Relaxed crystal structures

Mn2Sc2S5 (P2/c), relaxed in r2SCAN+rVV10:
{"group": "P2/c", "cell": {"a": 15.08, "b": 3.827, "c": 6.671, "beta": 98.45}, "sites": [["Mn", "4g", 0.4386, 0.2402, 0.3921], ["Sc", "4g", 0.1122, 0.25, 0.953], ["S", "2e", 0, 0.25, 0.25], ["S", "4g", 0.1888, 0.2499, 0.6459], ["S", "4g", 0.395, 0.2576, 0.0462]]}

Mn2Sc2S5 (C2/m), relaxed in r2SCAN+rVV10:
{"group": "C2/m", "cell": {"a": 12.298, "b": 3.755, "c": 9.429, "beta": 120.83}, "sites": [["Mn", "4i", 0.1958, 0, 0.5722], ["Sc", "4i", 0.5929, 0, 0.9003], ["S", "2a", 0, 0, 0], ["S", "4i", 0.5997, 0, 0.3971], ["S", "4i", 0.8063, 0, 0.1779]]}

Mn2Sc2S5 (C2/m), relaxed in r2SCAN+rVV10:
{"group": "C2/m", "cell": {"a": 12.226, "b": 3.678, "c": 9.075, "beta": 120.88}, "sites": [["Mn", "4i", 0.5988, 0, 0.3941], ["Sc", "4i", 0.7898, 0, 0.1945], ["S", "2c", 0, 0, 0.5], ["S", "4i", 0.6069, 0, 0.8879], ["S", "4i", 0.2018, 0, 0.3075]]}

Mn2Sc2S5 (C2/m), relaxed in r2SCAN+rVV10:
{"group": "C2/m", "cell": {"a": 6.346, "b": 11.096, "c": 14.994, "beta": 98.16}, "sites": [["Sc", "4g", 0, 0.3338, 0], ["Sc", "8j", 0.7977, 0.3364, 0.3997], ["Mn", "4i", 0.399, 0, 0.2003], ["Mn", "8j", 0.3975, 0.3302, 0.1995], ["S", "4i", 0.6877, 0, 0.1039], ["S", "8j", 0.7035, 0.3282, 0.0999], ["S", "4i", 0.1075, 0, 0.2963], ["S", "8j", 0.0932, 0.3264, 0.2991], ["S", "2d", 0.5, 0, 0.5], ["S", "4h", 0, 0.1775, 0.5]]}

Mn2Sc2S5 (P2/m), relaxed in r2SCAN+rVV10:
{"group": "P2/m", "cell": {"a": 7.423, "b": 7.402, "c": 26.143, "beta": 89.88}, "sites": [["Sc", "1a", 0, 0, 0], ["Sc", "1d", 0.5, 0, 0], ["Sc", "4o", 0.2491, 0.2508, 0.1019], ["Sc", "2n", 0.0006, 0.5, 0.2052], ["Sc", "2n", 0.4962, 0.5, 0.2047], ["Sc", "4o", 0.7462, 0.2532, 0.3027], ["Sc", "2m", 0.0088, 0, 0.4011], ["Mn", "2m", 0.4883, 0, 0.4013], ["Mn", "2n", 0.0075, 0.5, 0.3996], ["Mn", "2n", 0.481, 0.5, 0.3993], ["Mn", "4o", 0.2533, 0.2544, 0.4985], ["Mn", "2n", 0.7499, 0.5, 0.0515], ["Mn", "2m", 0.7487, 0, 0.152], ["Mn", "2m", 0.2539, 0, 0.2549], ["S", "4o", 0.25, 0.2401, 0.0033], ["S", "2n", 0.4891, 0.5, 0.1059], ["S", "2n", 0.0094, 0.5, 0.106], ["S", "2m", 0.4881, 0, 0.0984], ["S", "2m", 0.0102, 0, 0.0985], ["S", "4o", 0.7483, 0.2619, 0.2057], ["S", "4o", 0.2488, 0.26, 0.2004], ["S", "2m", 0.5122, 0, 0.3077], ["S", "2m", 0.985, 0, 0.3058], ["S", "2n", 0.5067, 0.5, 0.3039], ["S", "2n", 0.9878, 0.5, 0.3034], ["S", "4o", 0.2478, 0.2496, 0.4039], ["S", "4o", 0.7522, 0.25, 0.4035], ["S", "1c", 0, 0, 0.5], ["S", "1g", 0.5, 0, 0.5], ["S", "1f", 0, 0.5, 0.5], ["S", "1h", 0.5, 0.5, 0.5]]}

Mn2Sc2S5 (Cm), relaxed in r2SCAN+rVV10:
{"group": "Cm", "cell": {"a": 12.81, "b": 7.421, "c": 30.5, "beta": 98.04}, "sites": [["Mn", "2a", 0.5, 0, 0], ["Sc", "4b", 0.2541, 0.2467, -0.0032], ["Sc", "2a", 0.6996, 0, 0.096], ["Mn", "2a", 0.0301, 0, 0.0708], ["Mn", "2a", 0.3749, 0, 0.1217], ["Sc", "2a", 0.9015, 0, 0.1978], ["Sc", "4b", 0.6513, 0.2502, 0.1978], ["Sc", "2a", 0.1022, 0, 0.2994], ["Mn", "2a", 0.4275, 0, 0.2748], ["Mn", "2a", 0.777, 0, 0.324], ["Sc", "2a", 0.3029, 0, 0.4011], ["Sc", "4b", 0.0532, 0.2497, 0.4012], ["Sc", "2a", 0.5041, 0, 0.5027], ["Mn", "2a", 0.8294, 0, 0.4777], ["Mn", "2a", 0.1769, 0, 0.5279], ["Sc", "2a", 0.7068, 0, 0.6038], ["Sc", "4b", 0.4522, 0.2477, 0.6046], ["Sc", "2a", 0.9036, 0, 0.703], ["Mn", "4b", 0.1602, 0.244, 0.7019], ["Mn", "2a", 0.6006, 0, 0.8004], ["Sc", "2a", 0.1093, 0, 0.8013], ["Mn", "4b", 0.8568, 0.2578, 0.7989], ["Mn", "2a", 0.3054, 0, 0.9008], ["Mn", "2a", 0.811, 0, 0.9015], ["Mn", "4b", 0.5486, 0.2539, 0.9], ["S", "2a", 0.3499, 0, 0.0428], ["S", "2a", 0.8436, 0, 0.0446], ["S", "4b", 0.6059, 0.2372, 0.044], ["S", "2a", 0.0527, 0, 0.1508], ["S", "2a", 0.5592, 0, 0.1486], ["S", "4b", 0.2976, 0.263, 0.1486], ["S", "2a", 0.7502, 0, 0.2449], ["S", "2a", 0.2434, 0, 0.2476], ["S", "4b", 0.0055, 0.2373, 0.2478], ["S", "2a", 0.4544, 0, 0.3544], ["S", "2a", 0.9611, 0, 0.352], ["S", "4b", 0.6993, 0.2623, 0.3518], ["S", "2a", 0.152, 0, 0.4484], ["S", "2a", 0.6451, 0, 0.451], ["S", "4b", 0.407, 0.2369, 0.451], ["S", "2a", 0.8582, 0, 0.5574], ["S", "2a", 0.3621, 0, 0.5554], ["S", "4b", 0.0991, 0.2622, 0.5552], ["S", "2a", 0.5579, 0, 0.6532], ["S", "2a", 0.0521, 0, 0.654], ["S", "4b", 0.8059, 0.2403, 0.6537], ["S", "2a", 0.2537, 0, 0.7516], ["S", "2a", 0.754, 0, 0.752], ["S", "4b", 0.5091, 0.2567, 0.7523], ["S", "2a", 0.9539, 0, 0.849], ["S", "2a", 0.4559, 0, 0.8485], ["S", "4b", 0.2057, 0.2539, 0.849], ["S", "2a", 0.654, 0, 0.9456], ["S", "2a", 0.1547, 0, 0.9456], ["S", "4b", 0.9018, 0.2555, 0.946]]}

Mn2Sc2S5 (P21), relaxed in r2SCAN+rVV10:
{"group": "P2_1", "cell": {"a": 3.628, "b": 15.659, "c": 6.24, "beta": 105.2}, "sites": [["Mn", "2a", 0.1012, 0, 0.4955], ["Mn", "2a", 0.3799, 0.2626, 0.4524], ["Sc", "2a", 0.1625, 0.6088, 0.0414], ["Sc", "2a", 0.3773, 0.8891, 0.0381], ["S", "2a", 0.0178, 0.8521, 0.3231], ["S", "2a", 0.2226, 0.1419, 0.6775], ["S", "2a", 0.2358, 0.7475, 0.8301], ["S", "2a", 0.2467, 0.4514, 0.2208], ["S", "2a", 0.4595, 0.0418, 0.2149]]}

Mn2Sc2S5 (P-4m2), relaxed in r2SCAN+rVV10:
{"group": "P-4m2", "cell": {"a": 7.545, "c": 26.461}, "sites": [["Sc", "4k", 0.2503, 0.5, 0.0494], ["Sc", "4j", 0.2493, 0, 0.8524], ["Sc", "4j", 0.2541, 0, 0.2464], ["Sc", "4k", 0.254, 0.5, 0.6514], ["Mn", "1a", 0, 0, 0], ["Mn", "2g", 0, 0.5, 0.9018], ["Mn", "2f", 0.5, 0.5, 0.198], ["Mn", "2g", 0, 0.5, 0.2899], ["Mn", "2g", 0, 0.5, 0.3978], ["Mn", "2e", 0, 0, 0.3881], ["Mn", "4i", 0.242, 0.242, 0.5], ["Mn", "1c", 0.5, 0.5, 0.5], ["S", "4j", 0.2656, 0, 0.9494], ["S", "4k", 0.2658, 0.5, 0.9523], ["S", "4j", 0.2358, 0, 0.1492], ["S", "4k", 0.2346, 0.5, 0.1467], ["S", "4k", 0.2372, 0.5, 0.7499], ["S", "4j", 0.2293, 0, 0.7557], ["S", "4k", 0.2572, 0.5, 0.3448], ["S", "4j", 0.2725, 0, 0.3437], ["S", "4j", 0.2398, 0, 0.5549], ["S", "4k", 0.2486, 0.5, 0.5518]]}

Mn2Sc2S5 (R3m), relaxed in r2SCAN+rVV10:
{"group": "R3m", "cell": {"a": 7.52, "c": 92.817}, "sites": [["Sc", "9b", 0.5006, 0.4994, 0], ["Sc", "9b", 0.8334, 0.1666, 0.0654], ["Sc", "9b", 0.1667, 0.8333, 0.1307], ["Sc", "9b", 0.5013, 0.4987, 0.1961], ["Sc", "3a", 0, 0, 0.6995], ["Sc", "3a", 0, 0, 0.0981], ["Sc", "3a", 0, 0, 0.4968], ["Sc", "3a", 0, 0, 0.8967], ["Mn", "3a", 0, 0, 0.0243], ["Mn", "3a", 0, 0, 0.3743], ["Mn", "3a", 0, 0, 0.423], ["Mn", "3a", 0, 0, 0.7731], ["Mn", "3a", 0, 0, 0.8216], ["Mn", "3a", 0, 0, 0.1717], ["Mn", "3a", 0, 0, 0.2197], ["Mn", "3a", 0, 0, 0.5689], ["Mn", "9b", 0.1635, 0.8365, 0.256], ["Mn", "9b", 0.8434, 0.1566, 0.2923], ["Mn", "3a", 0, 0, 0.6256], ["Mn", "3a", 0, 0, 0.9784], ["S", "3a", 0, 0, 0.3484], ["S", "9b", 0.8242, 0.1758, 0.016], ["S", "3a", 0, 0, 0.0502], ["S", "9b", 0.5085, 0.4915, 0.0495], ["S", "3a", 0, 0, 0.7471], ["S", "9b", 0.158, 0.842, 0.0813], ["S", "3a", 0, 0, 0.4489], ["S", "9b", 0.8419, 0.1581, 0.1148], ["S", "3a", 0, 0, 0.1458], ["S", "9b", 0.4911, 0.5089, 0.1467], ["S", "3a", 0, 0, 0.8475], ["S", "9b", 0.1747, 0.8253, 0.1802], ["S", "3a", 0, 0, 0.5437], ["S", "9b", 0.8222, 0.1778, 0.2125], ["S", "3a", 0, 0, 0.2455], ["S", "9b", 0.5004, 0.4996, 0.2459], ["S", "3a", 0, 0, 0.9527], ["S", "9b", 0.1693, 0.8307, 0.2816], ["S", "3a", 0, 0, 0.6514], ["S", "9b", 0.8411, 0.1589, 0.3179]]}

Mn2Sc2S5 (I-4), relaxed in r2SCAN+rVV10:
{"group": "I-4", "cell": {"a": 16.803, "c": 10.658}, "sites": [["Sc", "8g", 0.4963, 0.252, 0.8682], ["Sc", "8g", 0.4509, 0.0997, 0.1231], ["Sc", "8g", 0.3552, 0.3014, 0.1324], ["Sc", "8g", 0.2975, 0.1474, 0.8835], ["Mn", "8g", 0.2085, 0.1058, 0.2634], ["Mn", "2c", 0, 0.5, 0.25], ["Mn", "2b", 0, 0, 0.5], ["Mn", "8g", 0.3141, 0.8918, -0.0044], ["Mn", "4e", 0, 0, 0.2368], ["Mn", "8g", 0.1512, 0.9498, 0.0003], ["S", "8g", 0.4968, 0.2462, 0.1122], ["S", "8g", 0.3078, 0.1543, 0.1224], ["S", "8g", 0.4467, 0.1057, 0.8811], ["S", "8g", 0.3507, 0.2926, 0.8888], ["S", "8g", 0.1079, 0.0542, 0.1286], ["S", "8g", 0.1024, 0.0504, 0.6308], ["S", "8g", 0.4065, 0.9531, 0.134], ["S", "8g", 0.2058, 0.846, 0.1244], ["S", "8g", 0.3561, 0.788, 0.8578], ["S", "8g", 0.2572, -0.0021, 0.8743]]}

Mn2Sc2S5 (C2/m), relaxed in r2SCAN+rVV10:
{"group": "I2/m", "cell": {"a": 8.105, "b": 5.149, "c": 8.333, "beta": 89.42}, "sites": [["Mn", "4i", 0.4018, 0, 0.2179], ["Sc", "4i", 0.7932, 0, 0.4022], ["S", "2b", 0, 0.5, 0], ["S", "4i", 0.8954, 0, 0.6893], ["S", "4i", 0.3081, 0, 0.8919]]}

Mn2Sc2S5 (C2/m), relaxed in r2SCAN+rVV10:
{"group": "C2/m", "cell": {"a": 12.173, "b": 3.677, "c": 15.89, "beta": 100.64}, "sites": [["Mn", "2a", 0, 0, 0], ["Mn", "4i", 0.2982, 0, 0.103], ["Mn", "2d", 0.5, 0, 0.5], ["Sc", "4i", 0.5915, 0, 0.2016], ["Sc", "4i", 0.2034, 0, 0.3962], ["S", "4i", 0.6508, 0, 0.0497], ["S", "4i", 0.2361, 0, 0.2439], ["S", "4i", 0.8513, 0, 0.4524], ["S", "4i", 0.0544, 0, 0.8549], ["S", "4i", 0.4408, 0, 0.6452]]}

Mn2Sc2S5 (Cm), relaxed in r2SCAN+rVV10:
{"group": "Cm", "cell": {"a": 24.979, "b": 7.523, "c": 18.467, "beta": 119.6}, "sites": [["Sc", "4b", 0.15, 0.2475, 0.725], ["Sc", "2a", 0.1958, 0, 0.9255], ["Sc", "2a", 0.3014, 0, 0.8321], ["Sc", "4b", 0.3512, 0.249, 0.5296], ["Sc", "2a", 0.4013, 0, 0.7308], ["Sc", "2a", 0.4995, 0, 0.6247], ["Sc", "4b", 0.5509, 0.2508, 0.3294], ["Sc", "2a", 0.5994, 0, 0.5271], ["Sc", "2a", 0.7014, 0, 0.4327], ["Sc", "4b", 0.7465, 0.2494, 0.1315], ["Sc", "2a", 0.8027, 0, 0.3324], ["Sc", "2a", 0.8984, 0, 0.2281], ["Mn", "2a", -0.0012, 0, 0.7418], ["Mn", "2a", 0.2016, 0, 0.5546], ["Mn", "2a", 0.4003, 0, 0.3528], ["Mn", "2a", 0.6044, 0, 0.1641], ["Mn", "2a", 0.788, 0, 0.9522], ["Mn", "2a", 0.2073, 0, 0.3174], ["Mn", "2a", 0.3912, 0, 0.1157], ["Mn", "2a", 0.6071, 0, 0.8956], ["Mn", "2a", 0.7954, 0, 0.6966], ["Mn", "2a", 0.0002, 0, 0.5013], ["Mn", "2a", 0.0985, 0, 0.1554], ["Mn", "2a", 0.9014, 0, 0.8584], ["Mn", "4b", 0.0511, 0.2443, 0.9548], ["Mn", "4b", 0.9484, 0.2436, 0.0577], ["S", "4b", 0.0491, 0.2557, 0.0801], ["S", "2a", -0.0008, 0, 0.871], ["S", "2a", 0.8916, 0, 0.978], ["S", "4b", 0.2448, 0.2333, 0.8726], ["S", "2a", 0.2023, 0, 0.686], ["S", "2a", 0.1044, 0, 0.7757], ["S", "4b", 0.4477, 0.2316, 0.6735], ["S", "2a", 0.3993, 0, 0.4831], ["S", "2a", 0.3068, 0, 0.5814], ["S", "4b", 0.6479, 0.2375, 0.4762], ["S", "2a", 0.6012, 0, 0.2899], ["S", "2a", 0.5058, 0, 0.38], ["S", "4b", 0.8468, 0.2368, 0.2755], ["S", "2a", 0.7973, 0, 0.0884], ["S", "2a", 0.706, 0, 0.1854], ["S", "4b", 0.2545, 0.2689, 0.3863], ["S", "2a", 0.2023, 0, 0.1843], ["S", "2a", 0.1018, 0, 0.2861], ["S", "4b", 0.45, 0.2538, 0.1871], ["S", "2a", 0.3918, 0, 0.9863], ["S", "2a", 0.2863, 0, 0.0774], ["S", "4b", 0.6538, 0.2524, 0.9805], ["S", "2a", 0.6005, 0, 0.7645], ["S", "2a", 0.5044, 0, 0.8725], ["S", "4b", 0.8496, 0.2593, 0.7788], ["S", "2a", 0.802, 0, 0.5726], ["S", "2a", 0.6934, 0, 0.6748], ["S", "4b", 0.0521, 0.262, 0.5799], ["S", "2a", 0.0001, 0, 0.3704], ["S", "2a", 0.8967, 0, 0.4797]]}

Mn2Sc2S5 (P2/m), relaxed in r2SCAN:
{"group": "P2/m", "cell": {"a": 7.46, "b": 7.432, "c": 26.221, "beta": 89.95}, "sites": [["Sc", "1a", 0, 0, 0], ["Sc", "1d", 0.5, 0, 0], ["Sc", "4o", 0.2495, 0.2508, 0.1018], ["Sc", "2n", 0.0012, 0.5, 0.205], ["Sc", "2n", 0.497, 0.5, 0.2045], ["Sc", "4o", 0.7475, 0.2528, 0.3024], ["Sc", "2m", 0.0124, 0, 0.401], ["Mn", "2m", 0.4937, 0, 0.4013], ["Mn", "2n", 0.0108, 0.5, 0.3995], ["Mn", "2n", 0.4846, 0.5, 0.3991], ["Mn", "4o", 0.2527, 0.2551, 0.4986], ["Mn", "2n", 0.7501, 0.5, 0.0515], ["Mn", "2m", 0.7493, 0, 0.1518], ["Mn", "2m", 0.2549, 0, 0.2547], ["S", "4o", 0.25, 0.2393, 0.0032], ["S", "2n", 0.4887, 0.5, 0.1058], ["S", "2n", 0.0106, 0.5, 0.1058], ["S", "2m", 0.4877, 0, 0.0984], ["S", "2m", 0.0114, 0, 0.0984], ["S", "4o", 0.749, 0.2623, 0.2055], ["S", "4o", 0.2496, 0.2609, 0.2004], ["S", "2m", 0.5135, 0, 0.3076], ["S", "2m", 0.9861, 0, 0.3058], ["S", "2n", 0.5102, 0.5, 0.3038], ["S", "2n", 0.9865, 0.5, 0.3031], ["S", "4o", 0.25, 0.2502, 0.4042], ["S", "4o", 0.7554, 0.2494, 0.4032], ["S", "1c", 0, 0, 0.5], ["S", "1g", 0.5, 0, 0.5], ["S", "1f", 0, 0.5, 0.5], ["S", "1h", 0.5, 0.5, 0.5]]}

Mn2Sc2S5 (C2221), relaxed in r2SCAN+rVV10:
{"group": "C222_1", "cell": {"a": 7.4, "b": 37.024, "c": 10.347}, "sites": [["Mn", "4b", 0, 0.1012, 0.25], ["Mn", "4b", 0, 0.1977, 0.25], ["Mn", "4b", 0, 0.3028, 0.25], ["Mn", "4b", 0, 0.601, 0.25], ["Mn", "8c", 0.2488, 0.1007, 0.6197], ["Mn", "8c", 0.2543, 0.2503, -0.0019], ["Sc", "4b", 0, 0.0004, 0.25], ["Sc", "4b", 0, 0.5004, 0.25], ["Sc", "4b", 0, 0.6991, 0.25], ["Sc", "4b", 0, 0.8008, 0.25], ["Sc", "8c", 0.25, 0.0505, 0.9982], ["Sc", "8c", 0.2483, 0.3496, 0.4987], ["S", "4a", 0.0094, 0, 0], ["S", "4a", 0.4906, 0, 0], ["S", "8c", 0.0075, 0.2019, 0.9993], ["S", "8c", 0.0044, 0.2981, 0.5012], ["S", "8c", 0.0134, 0.1009, 0.0117], ["S", "8c", 0.0122, 0.3993, 0.5107], ["S", "8c", 0.2494, 0.2496, 0.2493], ["S", "8c", 0.2498, 0.0471, 0.752], ["S", "8c", 0.2504, 0.1533, 0.7538], ["S", "8c", 0.2491, 0.3483, 0.7479], ["S", "8c", 0.2499, 0.4505, 0.7484]]}
